Relaxed structures: ZnSe/Cd0.1875Mg0.8125S on Cd0.1875Mg0.8125S(001)

Each layer is strained to the substrate's lattice, and an alloy is one quasirandom cell.

Bulk ZnSe, strained in its (001) plane (ZnSe), relaxed in r2SCAN+rVV10:
{"group": "I-4m2", "cell": {"a": 4.021, "c": 5.6}, "sites": [["Se", "2d", 0, 0.5, 0.75], ["Zn", "2a", 0, 0, 0]]}

Bulk Cd0.1875Mg0.8125S, strained in its (001) plane (Cd0.1875Mg0.8125S), relaxed in r2SCAN+rVV10:
{"group": "Pmm2", "cell": {"a": 8.043, "b": 8.043, "c": 11.366}, "sites": [["Cd", "1c", 0.5, 0, 0.5624], ["Cd", "1d", 0.5, 0.5, 0.0634], ["Cd", "1d", 0.5, 0.5, 0.5627], ["Mg", "1a", 0, 0, 0.0616], ["Mg", "1a", 0, 0, 0.5623], ["Mg", "1b", 0, 0.5, 0.0601], ["Mg", "1b", 0, 0.5, 0.5628], ["Mg", "1c", 0.5, 0, 0.065], ["Mg", "4i", 0.2449, 0.2491, 0.3113], ["Mg", "4i", 0.2491, 0.2494, 0.8138], ["S", "2e", 0.2427, 0, 0.6909], ["S", "2e", 0.2481, 0, 0.1868], ["S", "2f", 0.2407, 0.5, 0.1905], ["S", "2f", 0.2432, 0.5, 0.6921], ["S", "2g", 0, 0.2497, 0.4393], ["S", "2g", 0, 0.2497, 0.9382], ["S", "2h", 0.5, 0.2421, 0.9345], ["S", "2h", 0.5, 0.2502, 0.4272]]}

A superlattice of the two layers (4 Cd, 20 Mg, 24 S, 24 Se and 24 Zn atoms), relaxed in r2SCAN:
96
Lattice="8.0426 0 0 0 8.0426 0 0 0 33.8629" pbc="T T T"
Zn 0 0 0.649
Zn 4.021 0 0.646
Zn 0 4.022 0.656
Zn 4.021 4.021 0.664
Se 2.01 0 2.052
Se 6.033 0 2.052
Se 2.007 4.021 2.061
Se 6.035 4.021 2.061
Zn 2.008 2.008 3.46
Zn 6.034 2.008 3.46
Zn 2.008 6.034 3.46
Zn 6.034 6.034 3.46
Se 0 2.01 4.866
Se 4.021 2.01 4.863
Se 0 6.032 4.866
Se 4.021 6.032 4.863
Zn 0 0 6.271
Zn 4.021 0 6.269
Zn 0 4.021 6.273
Zn 4.021 4.021 6.27
Se 2.011 0 7.674
Se 6.032 0 7.674
Se 2.011 4.021 7.677
Se 6.032 4.021 7.677
Zn 2.01 2.008 9.082
Zn 6.033 2.008 9.082
Zn 2.01 6.034 9.082
Zn 6.033 6.034 9.082
Se 0 2.007 10.488
Se 4.021 2.004 10.484
Se 0 6.035 10.488
Se 4.021 6.038 10.484
Zn 0 0 11.9
Zn 4.021 0 11.9
Zn 0 4.021 11.889
Zn 4.021 4.021 11.877
Se 2.011 0 13.306
Se 6.032 0 13.306
Se 2.017 4.021 13.283
Se 6.026 4.021 13.283
Zn 2.021 2.02 14.7
Zn 6.022 2.02 14.7
Zn 2.021 6.023 14.7
Zn 6.022 6.023 14.7
Se 4.021 2.013 16.119
Se 0 2.074 16.088
Se 0 5.968 16.088
Se 4.021 6.029 16.119
Cd 0 0 17.692
Mg 4.021 0 17.668
Mg 0 4.021 17.723
Mg 4.021 4.021 17.677
S 2.088 0 19.15
S 5.955 0 19.15
S 2.028 4.021 19.099
S 6.015 4.021 19.099
Mg 2.046 2.02 20.517
Mg 5.996 2.02 20.517
Mg 2.046 6.023 20.517
Mg 5.996 6.023 20.517
S 0 2.012 21.837
S 0 6.031 21.837
S 4.021 2.016 21.965
S 4.021 6.027 21.965
Cd 0 0 23.382
Mg 4.021 0 23.364
Cd 0 4.021 23.383
Mg 4.021 4.021 23.364
S 2.077 0 24.845
S 5.966 0 24.845
S 2.081 4.021 24.834
S 5.962 4.021 24.834
Mg 2.037 2.016 26.227
Mg 6.006 2.016 26.227
Mg 2.037 6.026 26.227
Mg 6.006 6.026 26.227
S 0 2.074 27.571
S 0 5.969 27.571
S 4.021 2.012 27.66
S 4.021 6.031 27.66
Cd 0 0 29.042
Mg 4.021 0 29.049
Mg 0 4.021 29.047
Mg 4.021 4.021 29.058
S 2.07 0 30.508
S 5.973 0 30.509
S 2.006 4.021 30.451
S 6.037 4.021 30.451
Mg 2.013 2.025 31.869
Mg 6.029 2.025 31.869
Mg 2.013 6.018 31.869
Mg 6.029 6.018 31.869
S 0 2.014 33.251
S 4.021 2.02 33.262
S 0 6.029 33.251
S 4.021 6.023 33.262
